Relaxed structures from a DFT study of the gas-phase oxidative addition MoCp(CO)(NO) + H2 → MoH2Cp(CO)(NO)

They can include metastable forms and fragments. Learned potentials proposed many of the starting structures.

A free molecule (6 C, 7 H, 1 Mo, 1 N and 2 O atoms, quintet), relaxed in ωB97X-D3(BJ):
17
pbc="F F F"
Mo -0.403 0.624 0.275
C 0.75 -0.725 -1.272
H 0.699 -0.513 -2.34
C -0.145 -1.55 -0.53
H -0.991 -2.105 -0.936
C 0.265 -1.539 0.833
H -0.201 -2.088 1.648
C 1.41 -0.693 0.939
H 1.964 -0.477 1.85
C 1.705 -0.196 -0.36
H 2.496 0.511 -0.607
C -2.393 0.938 -0.21
O -3.504 1.031 -0.429
H -1.407 0.237 1.569
H -0.07 1.32 1.774
N 0.159 2.497 -0.553
O -0.334 2.729 -1.651

An intermediate (6 C, 7 H, 1 Mo, 1 N and 2 O atoms, singlet), relaxed in ωB97X-D3(BJ):
17
pbc="F F F"
Mo -0.498 -0.51 0.277
C 1.701 0.221 -0.065
H 2.546 -0.443 0.111
C 1.113 1.102 0.892
H 1.431 1.23 1.927
C 0.044 1.788 0.255
H -0.595 2.538 0.718
C -0.033 1.343 -1.099
H -0.724 1.706 -1.859
C 0.995 0.368 -1.29
H 1.216 -0.154 -2.22
C -1.191 -1.823 -1.04
O -1.544 -2.582 -1.824
N -0.24 -1.81 1.463
O 0.026 -2.646 2.237
H -1.958 0.068 1.115
H -2.288 -0.397 0.401
